Relaxed structures from a DFT study of HF adsorbed on bare C54-TiSi2(001)

They can include metastable forms and reference structures, such as a clean host or a free molecule. Learned potentials proposed many of the starting structures, and made any amorphous part.

A slab (1 F, 1 H, 64 Si and 32 Ti atoms), relaxed in r2SCAN+rVV10 with the first 48 atoms held:
98
Lattice="12.5473 0 0 -1.763 12.492 0 0 0 23" pbc="T T F"
Si 4.962 0.254 5
Ti 2.242 0.781 5
Si 12.07 1.307 5
Si 9.447 1.816 5
Ti 6.727 2.342 5
Si 4.008 2.869 5
Si 1.384 3.377 5
Ti 11.212 3.904 5
Si 8.493 4.43 5
Si 5.869 4.939 5
Ti 3.15 5.465 5
Si 0.43 5.992 5
Si 10.354 6.5 5
Ti 7.635 7.027 5
Si 4.915 7.553 5
Si 2.292 8.062 5
Ti -0.428 8.588 5
Si 9.4 9.115 5
Si 6.776 9.623 5
Ti 4.057 10.15 5
Si 1.337 10.676 5
Si -1.286 11.184 5
Ti 8.542 11.711 5
Si 5.822 12.238 5
Ti 0 0 7.127
Si 9.828 0.527 7.127
Si 7.204 1.035 7.127
Ti 4.485 1.562 7.127
Si 1.765 2.088 7.127
Si 11.689 2.596 7.127
Ti 8.97 3.123 7.127
Si 6.25 3.65 7.127
Si 3.627 4.158 7.127
Ti 0.907 4.684 7.127
Si 10.735 5.211 7.127
Si 8.112 5.719 7.127
Ti 5.392 6.246 7.127
Si 2.673 6.773 7.127
Si 0.049 7.281 7.127
Ti 9.877 7.808 7.127
Si 7.157 8.334 7.127
Si 4.534 8.842 7.127
Ti 1.815 9.369 7.127
Si -0.905 9.896 7.127
Si 9.019 10.404 7.127
Ti 6.299 10.931 7.127
Si 3.58 11.457 7.127
Si 0.956 11.965 7.127
Ti 11.66 6.247 9.245
Ti 8.09 9.37 9.245
Ti 4.509 12.489 9.242
Si 3.541 0.583 9.303
Si 0.906 1.065 9.261
Si 8.056 2.056 9.257
Si 5.425 2.553 9.324
Ti 2.696 3.124 9.261
Si -0.04 3.707 9.285
Si 9.871 4.196 9.261
Ti 7.182 4.687 9.345
Si 4.49 5.165 9.271
Si 1.85 5.672 9.278
Si 8.93 6.825 9.291
Si 6.295 7.316 9.259
Ti 3.603 7.811 9.344
Si 0.906 8.301 9.261
Si 10.822 8.793 9.291
Si 5.356 9.947 9.284
Si 2.722 10.44 9.262
Ti 0.026 10.93 9.345
Si 9.877 11.42 9.262
Si 7.244 11.912 9.289
Ti 10.758 1.561 9.351
Si 11.305 0.035 11.395
Ti 8.612 0.741 11.388
Ti 0.324 2.379 11.381
Si 10.208 3.085 11.392
Si 7.697 3.16 11.377
Si 2.182 4.343 11.427
Ti 9.34 5.516 11.39
Si 6.67 6.22 11.388
Si 4.147 6.313 11.381
Ti 1.448 6.979 11.387
Ti 5.76 8.638 11.389
Si 3.06 9.322 11.392
Si 0.546 9.404 11.394
Ti 10.412 10.096 11.392
Si 4.966 11.279 11.445
Ti 2.195 11.762 11.392
Si -0.485 12.461 11.394
Si 5.892 1.134 11.481
Si 3.025 1.98 11.536
Ti 4.998 3.864 11.466
Si -0.466 5.06 11.462
Si 11.26 7.424 11.469
Si 8.493 8.197 11.471
Si 7.661 10.565 11.458
H 4.005 3.078 13.382
F 4.773 3.633 13.637

A slab (1 F, 1 H, 64 Si and 32 Ti atoms), relaxed in r2SCAN+rVV10 with the first 48 atoms held:
98
Lattice="12.5473 0 0 -1.763 12.492 0 0 0 23" pbc="T T F"
Si 4.962 0.254 5
Ti 2.242 0.781 5
Si 12.07 1.307 5
Si 9.447 1.816 5
Ti 6.727 2.342 5
Si 4.008 2.869 5
Si 1.384 3.377 5
Ti 11.212 3.904 5
Si 8.493 4.43 5
Si 5.869 4.939 5
Ti 3.15 5.465 5
Si 0.43 5.992 5
Si 10.354 6.5 5
Ti 7.635 7.027 5
Si 4.915 7.553 5
Si 2.292 8.062 5
Ti -0.428 8.588 5
Si 9.4 9.115 5
Si 6.776 9.623 5
Ti 4.057 10.15 5
Si 1.337 10.676 5
Si -1.286 11.184 5
Ti 8.542 11.711 5
Si 5.822 12.238 5
Ti 0 0 7.127
Si 9.828 0.527 7.127
Si 7.204 1.035 7.127
Ti 4.485 1.562 7.127
Si 1.765 2.088 7.127
Si 11.689 2.596 7.127
Ti 8.97 3.123 7.127
Si 6.25 3.65 7.127
Si 3.627 4.158 7.127
Ti 0.907 4.684 7.127
Si 10.735 5.211 7.127
Si 8.112 5.719 7.127
Ti 5.392 6.246 7.127
Si 2.673 6.773 7.127
Si 0.049 7.281 7.127
Ti 9.877 7.808 7.127
Si 7.157 8.334 7.127
Si 4.534 8.842 7.127
Ti 1.815 9.369 7.127
Si -0.905 9.896 7.127
Si 9.019 10.404 7.127
Ti 6.299 10.931 7.127
Si 3.58 11.457 7.127
Si 0.956 11.965 7.127
Ti 2.697 3.126 9.242
Ti 11.663 6.245 9.245
Ti 8.093 9.368 9.245
Ti 6.273 0 9.26
Si 3.545 0.571 9.323
Si 0.913 1.067 9.258
Si 8.062 2.058 9.261
Si 5.429 2.541 9.301
Si -0.038 3.703 9.289
Si 9.876 4.196 9.262
Ti 7.18 4.686 9.346
Si 4.484 5.176 9.263
Si 1.851 5.668 9.284
Si 8.931 6.823 9.29
Si 6.3 7.315 9.262
Ti 3.603 7.805 9.344
Si 0.912 8.299 9.259
Si 10.823 8.79 9.291
Si 5.356 9.944 9.279
Si 2.717 10.449 9.271
Ti 0.024 10.928 9.345
Si 9.882 11.42 9.261
Si 7.246 11.909 9.286
Ti 10.759 1.562 9.351
Si 11.307 0.039 11.392
Ti 8.646 0.746 11.382
Ti 0.357 2.383 11.388
Si 10.215 3.09 11.394
Si 7.696 3.158 11.394
Ti 5.011 3.853 11.392
Si 2.242 4.335 11.446
Ti 9.341 5.519 11.392
Si 6.658 6.211 11.395
Si 4.145 6.293 11.393
Ti 1.445 6.976 11.389
Ti 5.758 8.638 11.388
Si 3.06 9.301 11.381
Si 0.538 9.395 11.388
Ti 10.415 10.1 11.389
Si 5.019 11.277 11.431
Si -0.493 12.455 11.378
Si 5.939 1.15 11.531
Si 3.079 1.986 11.478
Si -0.457 5.053 11.459
Si 11.26 7.419 11.47
Si 8.495 8.19 11.468
Si 7.674 10.554 11.464
Ti 2.206 11.75 11.465
H 4.97 0.032 13.391
F 2.434 11.979 13.643

A slab (1 F, 1 H, 64 Si and 32 Ti atoms), relaxed in rev-vdW-DF2 with the first 48 atoms held:
98
Lattice="12.6175 0 0 -1.7729 12.5619 0 0 0 23.1288" pbc="T T F"
Si 4.99 0.255 5.028
Ti 2.255 0.785 5.028
Si 12.138 1.314 5.028
Si 9.5 1.826 5.028
Ti 6.765 2.355 5.028
Si 4.03 2.885 5.028
Si 1.392 3.396 5.028
Ti 11.275 3.926 5.028
Si 8.541 4.455 5.028
Si 5.902 4.967 5.028
Ti 3.168 5.496 5.028
Si 0.432 6.026 5.028
Si 10.412 6.536 5.028
Ti 7.678 7.066 5.028
Si 4.942 7.595 5.028
Si 2.305 8.107 5.028
Ti -0.43 8.636 5.028
Si 9.453 9.166 5.028
Si 6.814 9.677 5.028
Ti 4.08 10.207 5.028
Si 1.344 10.736 5.028
Si -1.293 11.247 5.028
Ti 8.59 11.777 5.028
Si 5.855 12.306 5.028
Ti 0 0 7.167
Si 9.883 0.53 7.167
Si 7.244 1.041 7.167
Ti 4.51 1.571 7.167
Si 1.775 2.1 7.167
Si 11.755 2.611 7.167
Ti 9.02 3.141 7.167
Si 6.285 3.67 7.167
Si 3.647 4.181 7.167
Ti 0.912 4.71 7.167
Si 10.795 5.24 7.167
Si 8.157 5.751 7.167
Ti 5.422 6.281 7.167
Si 2.688 6.811 7.167
Si 0.049 7.322 7.167
Ti 9.932 7.852 7.167
Si 7.197 8.381 7.167
Si 4.559 8.892 7.167
Ti 1.825 9.421 7.167
Si -0.91 9.951 7.167
Si 9.069 10.462 7.167
Ti 6.334 10.992 7.167
Si 3.6 11.521 7.167
Si 0.961 12.032 7.167
Si 0.907 1.066 9.313
Si 8.105 2.073 9.309
Ti 2.711 3.142 9.315
Si -0.034 3.724 9.332
Si 9.923 4.212 9.313
Si 4.519 5.198 9.325
Si 1.854 5.708 9.324
Ti 11.725 6.282 9.297
Si 8.987 6.859 9.34
Si 6.327 7.35 9.311
Si 0.916 8.354 9.314
Si 10.876 8.846 9.339
Ti 8.136 9.422 9.298
Si 5.394 9.999 9.333
Si 2.734 10.49 9.315
Si 9.937 11.49 9.315
Si 7.279 11.982 9.337
Ti 4.536 12.557 9.293
Si 3.57 0.585 9.355
Ti 10.819 1.569 9.397
Si 5.447 2.568 9.379
Ti 7.223 4.714 9.388
Ti 3.624 7.854 9.388
Ti 0.026 10.991 9.389
Ti 8.651 0.75 11.44
Ti 0.334 2.388 11.433
Si 7.724 3.191 11.443
Ti 9.398 5.537 11.442
Si 4.159 6.366 11.447
Ti 1.445 7.022 11.44
Ti 5.802 8.68 11.441
Ti 10.465 10.161 11.446
Ti 2.216 11.818 11.445
Si 11.369 0.055 11.461
Si 5.904 1.138 11.545
Si 10.266 3.081 11.457
Ti 5.021 3.895 11.523
Si 2.182 4.388 11.485
Si -0.464 5.073 11.523
Si 6.713 6.237 11.453
Si 11.301 7.476 11.529
Si 8.564 8.23 11.53
Si 3.085 9.353 11.457
Si 0.543 9.476 11.459
Si 7.692 10.637 11.518
Si 5.005 11.331 11.508
Si -0.47 12.517 11.459
Si 3.054 1.999 11.612
H 4.003 3.067 13.422
F 4.77 3.645 13.712

A slab (1 F, 1 H, 64 Si and 32 Ti atoms), relaxed in vdW-DF2 with the first 48 atoms held:
98
Lattice="12.8861 0 0 -1.8106 12.8293 0 0 0 23.621" pbc="T T F"
Si 5.096 0.261 5.135
Ti 2.303 0.802 5.135
Si 12.396 1.342 5.135
Si 9.702 1.865 5.135
Ti 6.909 2.405 5.135
Si 4.116 2.946 5.135
Si 1.421 3.468 5.135
Ti 11.515 4.009 5.135
Si 8.722 4.55 5.135
Si 6.028 5.072 5.135
Ti 3.235 5.613 5.135
Si 0.442 6.154 5.135
Si 10.634 6.676 5.135
Ti 7.841 7.217 5.135
Si 5.048 7.757 5.135
Si 2.354 8.28 5.135
Ti -0.44 8.82 5.135
Si 9.654 9.361 5.135
Si 6.959 9.883 5.135
Ti 4.166 10.424 5.135
Si 1.373 10.964 5.135
Si -1.321 11.486 5.135
Ti 8.773 12.027 5.135
Si 5.979 12.568 5.135
Ti 0 0 7.319
Si 10.093 0.541 7.319
Si 7.399 1.063 7.319
Ti 4.606 1.604 7.319
Si 1.813 2.144 7.319
Si 12.005 2.666 7.319
Ti 9.212 3.207 7.319
Si 6.419 3.749 7.319
Si 3.725 4.27 7.319
Ti 0.931 4.811 7.319
Si 11.025 5.352 7.319
Si 8.331 5.873 7.319
Ti 5.538 6.415 7.319
Si 2.745 6.956 7.319
Si 0.05 7.478 7.319
Ti 10.144 8.019 7.319
Si 7.35 8.559 7.319
Si 4.656 9.081 7.319
Ti 1.864 9.622 7.319
Si -0.929 10.163 7.319
Si 9.262 10.685 7.319
Ti 6.469 11.226 7.319
Si 3.677 11.766 7.319
Si 0.982 12.288 7.319
Si 3.802 0.502 9.488
Si 0.839 1.113 9.459
Si 8.392 2.087 9.455
Si 5.387 2.714 9.498
Si -0.056 3.831 9.486
Ti 7.352 4.795 9.531
Si 4.518 5.386 9.506
Si 1.889 5.826 9.517
Ti 11.949 6.424 9.535
Si 9.21 6.957 9.462
Si 6.488 7.448 9.522
Si 0.908 8.593 9.528
Si 11.074 9.081 9.452
Ti 8.335 9.616 9.53
Si 5.513 10.21 9.51
Si 2.887 10.639 9.493
Ti 0.05 11.239 9.519
Si 7.456 12.209 9.49
Ti 6.467 0.022 9.593
Ti 11.057 1.598 9.588
Ti 2.74 3.195 9.603
Si 10.083 4.261 9.568
Ti 3.7 8.019 9.563
Si 10.205 11.767 9.566
Si 6.964 2.537 11.324
Si 2.211 0.597 11.383
Ti 8.908 0.778 11.62
Ti 0.295 2.42 11.605
Ti 9.658 5.742 11.614
Ti 1.392 7.221 11.615
Ti 6.001 8.828 11.607
Ti 10.63 10.271 11.611
Ti 2.474 11.977 11.608
Ti 4.966 4.083 11.684
Si 1.946 4.665 11.747
Si -0.603 4.855 11.739
Si 6.948 6.279 11.669
Si 4.466 6.61 11.693
Si 2.914 9.444 11.726
Si 0.462 9.792 11.683
Si 8.003 11.176 11.736
Si 5.454 11.384 11.743
Si 11.877 0.037 11.775
Si 10.245 3.149 11.774
Si 8.524 8.883 12.148
Si 11.752 7.135 12.164
Si 2.823 2.631 12.522
Si 6.335 0.544 12.562
H 4.454 3.332 13.991
F 5.213 3.954 13.996

A slab (1 F, 1 H, 64 Si and 32 Ti atoms), relaxed in optB88-vdW with the first 48 atoms held:
98
Lattice="12.6778 0 0 -1.7814 12.6219 0 0 0 23.2392" pbc="T T F"
Si 5.014 0.257 5.052
Ti 2.265 0.789 5.052
Si 12.195 1.321 5.052
Si 9.545 1.835 5.052
Ti 6.797 2.366 5.052
Si 4.05 2.899 5.052
Si 1.398 3.412 5.052
Ti 11.329 3.945 5.052
Si 8.581 4.476 5.052
Si 5.93 4.99 5.052
Ti 3.183 5.522 5.052
Si 0.434 6.054 5.052
Si 10.462 6.568 5.052
Ti 7.714 7.1 5.052
Si 4.966 7.632 5.052
Si 2.316 8.146 5.052
Ti -0.433 8.677 5.052
Si 9.498 9.21 5.052
Si 6.847 9.723 5.052
Ti 4.099 10.256 5.052
Si 1.351 10.787 5.052
Si -1.299 11.3 5.052
Ti 8.631 11.833 5.052
Si 5.883 12.365 5.052
Ti 0 0 7.201
Si 9.93 0.532 7.201
Si 7.279 1.046 7.201
Ti 4.532 1.578 7.201
Si 1.783 2.11 7.201
Si 11.811 2.623 7.201
Ti 9.063 3.156 7.201
Si 6.315 3.688 7.201
Si 3.665 4.201 7.201
Ti 0.916 4.733 7.201
Si 10.847 5.265 7.201
Si 8.196 5.779 7.201
Ti 5.448 6.311 7.201
Si 2.701 6.843 7.201
Si 0.049 7.357 7.201
Ti 9.98 7.889 7.201
Si 7.231 8.421 7.201
Si 4.581 8.934 7.201
Ti 1.834 9.466 7.201
Si -0.914 9.999 7.201
Si 9.113 10.512 7.201
Ti 6.364 11.045 7.201
Si 3.617 11.576 7.201
Si 0.966 12.089 7.201
Si 8.152 2.082 9.345
Ti 11.777 6.31 9.333
Si 6.35 7.383 9.348
Si 0.924 8.399 9.349
Ti 8.178 9.471 9.335
Ti 4.558 12.612 9.34
Si 3.595 0.579 9.382
Si 0.898 1.071 9.352
Si 5.462 2.579 9.425
Ti 2.727 3.159 9.369
Si -0.04 3.752 9.358
Si 9.962 4.237 9.358
Ti 7.255 4.738 9.427
Si 4.545 5.22 9.366
Si 1.866 5.727 9.352
Si 9.032 6.896 9.384
Ti 3.639 7.892 9.446
Si 10.923 8.885 9.383
Si 5.415 10.055 9.358
Si 2.742 10.545 9.356
Ti 0.025 11.043 9.427
Si 9.99 11.539 9.361
Si 7.321 12.03 9.366
Ti 10.869 1.576 9.458
Si 1.384 0.021 11.511
Si 11.508 0.032 11.523
Ti 8.725 0.753 11.461
Ti 0.292 2.405 11.452
Si 10.236 3.118 11.517
Si 7.698 3.154 11.484
Si 2.134 4.456 11.532
Ti 9.457 5.591 11.478
Si 6.79 6.309 11.5
Si 4.237 6.375 11.498
Ti 1.482 7.064 11.456
Ti 5.796 8.719 11.456
Si 3.034 9.422 11.514
Si 0.493 9.483 11.502
Ti 10.489 10.177 11.483
Ti 2.239 11.897 11.473
Ti 5.03 3.902 11.552
Si -0.444 5.077 11.569
Si 11.437 7.419 11.641
Si 8.511 8.369 11.646
Si 7.697 10.718 11.562
Si 5.075 11.333 11.555
Si 6.026 1.008 11.696
Si 2.962 2.132 11.77
H 4.066 3.051 13.469
F 4.831 3.649 13.745

A slab (1 F, 1 H, 64 Si and 32 Ti atoms), relaxed in RPBE with the first 48 atoms held:
98
Lattice="12.7079 0 0 -1.7856 12.6519 0 0 0 23.2944" pbc="T T F"
Si 5.026 0.257 5.064
Ti 2.271 0.791 5.064
Si 12.225 1.324 5.064
Si 9.568 1.839 5.064
Ti 6.813 2.372 5.064
Si 4.059 2.906 5.064
Si 1.402 3.42 5.064
Ti 11.355 3.954 5.064
Si 8.602 4.487 5.064
Si 5.944 5.002 5.064
Ti 3.19 5.535 5.064
Si 0.435 6.069 5.064
Si 10.486 6.583 5.064
Ti 7.733 7.117 5.064
Si 4.978 7.65 5.064
Si 2.321 8.165 5.064
Ti -0.433 8.698 5.064
Si 9.52 9.232 5.064
Si 6.863 9.746 5.064
Ti 4.109 10.28 5.064
Si 1.354 10.813 5.064
Si -1.302 11.327 5.064
Ti 8.651 11.861 5.064
Si 5.896 12.395 5.064
Ti 0 0 7.218
Si 9.954 0.534 7.218
Si 7.296 1.048 7.218
Ti 4.542 1.582 7.218
Si 1.788 2.115 7.218
Si 11.839 2.629 7.218
Ti 9.085 3.163 7.218
Si 6.33 3.697 7.218
Si 3.673 4.211 7.218
Ti 0.919 4.744 7.218
Si 10.872 5.278 7.218
Si 8.216 5.792 7.218
Ti 5.461 6.326 7.218
Si 2.707 6.86 7.218
Si 0.05 7.374 7.218
Ti 10.003 7.908 7.218
Si 7.249 8.441 7.218
Si 4.592 8.955 7.218
Ti 1.838 9.489 7.218
Si -0.917 10.023 7.218
Si 9.134 10.537 7.218
Ti 6.38 11.071 7.218
Si 3.626 11.604 7.218
Si 0.968 12.118 7.218
Si 3.59 0.59 9.427
Si 0.916 1.076 9.379
Si 8.161 2.086 9.374
Si 5.492 2.587 9.45
Ti 2.73 3.165 9.376
Si -0.038 3.752 9.404
Si 9.998 4.244 9.379
Si 4.548 5.235 9.392
Si 1.873 5.748 9.394
Ti 11.81 6.327 9.36
Si 9.046 6.91 9.411
Si 6.375 7.406 9.377
Si 0.919 8.411 9.38
Si 10.959 8.908 9.411
Ti 8.195 9.49 9.361
Si 5.427 10.072 9.404
Si 2.757 10.567 9.38
Si 10.005 11.57 9.381
Si 7.336 12.067 9.407
Ti 4.568 12.648 9.355
Ti 10.896 1.58 9.463
Ti 7.275 4.747 9.456
Ti 3.65 7.91 9.454
Ti 0.027 11.069 9.457
Si 11.45 0.047 11.534
Ti 8.707 0.753 11.525
Ti 0.344 2.408 11.52
Si 10.34 3.111 11.53
Si 7.784 3.206 11.518
Ti 9.469 5.578 11.529
Si 6.761 6.291 11.527
Si 4.193 6.404 11.52
Ti 1.452 7.071 11.526
Ti 5.848 8.745 11.528
Si 3.106 9.426 11.53
Si 0.548 9.533 11.534
Ti 10.536 10.233 11.532
Ti 2.235 11.9 11.532
Si -0.475 12.616 11.534
Si 5.938 1.156 11.615
Ti 5.053 3.922 11.612
Si 2.203 4.417 11.562
Si -0.463 5.108 11.597
Si 11.378 7.532 11.603
Si 8.63 8.286 11.604
Si 7.744 10.716 11.592
Si 5.04 11.415 11.583
Si 3.092 2.004 11.678
H 4.022 3.083 13.582
F 4.767 3.642 13.902

The free adsorbate (1 F and 1 H atoms), relaxed in optB88-vdW:
2
pbc="F F F"
F 0.462 0.054 -0.022
H -0.462 -0.054 0.022

A slab (64 Si and 32 Ti atoms), relaxed in vdW-DF2 with the first 48 atoms held:
96
Lattice="12.8861 0 0 -1.8106 12.8293 0 0 0 23.621" pbc="T T F"
Si 5.096 0.261 5.135
Ti 2.303 0.802 5.135
Si 12.396 1.342 5.135
Si 9.702 1.865 5.135
Ti 6.909 2.405 5.135
Si 4.116 2.946 5.135
Si 1.421 3.468 5.135
Ti 11.515 4.009 5.135
Si 8.722 4.55 5.135
Si 6.028 5.072 5.135
Ti 3.235 5.613 5.135
Si 0.442 6.154 5.135
Si 10.634 6.676 5.135
Ti 7.841 7.217 5.135
Si 5.048 7.757 5.135
Si 2.354 8.28 5.135
Ti -0.44 8.82 5.135
Si 9.654 9.361 5.135
Si 6.959 9.883 5.135
Ti 4.166 10.424 5.135
Si 1.373 10.964 5.135
Si -1.321 11.486 5.135
Ti 8.773 12.027 5.135
Si 5.979 12.568 5.135
Ti 0 0 7.319
Si 10.093 0.541 7.319
Si 7.399 1.063 7.319
Ti 4.606 1.604 7.319
Si 1.813 2.144 7.319
Si 12.005 2.666 7.319
Ti 9.212 3.207 7.319
Si 6.419 3.749 7.319
Si 3.725 4.27 7.319
Ti 0.931 4.811 7.319
Si 11.025 5.352 7.319
Si 8.331 5.873 7.319
Ti 5.538 6.415 7.319
Si 2.745 6.956 7.319
Si 0.05 7.478 7.319
Ti 10.144 8.019 7.319
Si 7.35 8.559 7.319
Si 4.656 9.081 7.319
Ti 1.864 9.622 7.319
Si -0.929 10.163 7.319
Si 9.262 10.685 7.319
Ti 6.469 11.226 7.319
Si 3.677 11.766 7.319
Si 0.982 12.288 7.319
Si 3.8 0.503 9.487
Si 0.838 1.109 9.467
Si 8.374 2.097 9.466
Si 5.414 2.705 9.485
Si -0.053 3.827 9.49
Ti 7.354 4.794 9.52
Si 4.512 5.401 9.493
Si 1.886 5.829 9.515
Ti 11.951 6.421 9.535
Si 9.213 6.956 9.458
Si 6.495 7.441 9.528
Si 0.907 8.594 9.527
Si 11.074 9.081 9.457
Ti 8.336 9.615 9.534
Si 5.515 10.209 9.515
Si 2.889 10.637 9.494
Ti 0.049 11.242 9.519
Si 7.455 12.21 9.49
Ti 6.466 0.016 9.597
Ti 11.05 1.603 9.589
Ti 2.746 3.193 9.598
Si 10.083 4.259 9.57
Ti 3.701 8.018 9.568
Si 10.205 11.774 9.568
Si 2.241 0.643 11.386
Si 6.967 2.558 11.384
Ti 8.895 0.778 11.619
Ti 0.32 2.43 11.615
Ti 4.933 4.063 11.608
Ti 9.652 5.747 11.613
Ti 1.387 7.22 11.611
Ti 6.011 8.818 11.609
Ti 10.635 10.284 11.613
Ti 2.469 11.975 11.607
Si -0.603 4.851 11.741
Si 6.941 6.239 11.686
Si 4.497 6.596 11.726
Si 2.906 9.441 11.726
Si 0.46 9.799 11.683
Si 8.009 11.187 11.74
Si 11.873 0.054 11.771
Si 10.237 3.15 11.771
Si 1.949 4.665 11.753
Si 5.457 11.373 11.751
Si 11.751 7.136 12.156
Si 8.533 8.897 12.154
Si 6.328 0.534 12.56
Si 2.888 2.673 12.553
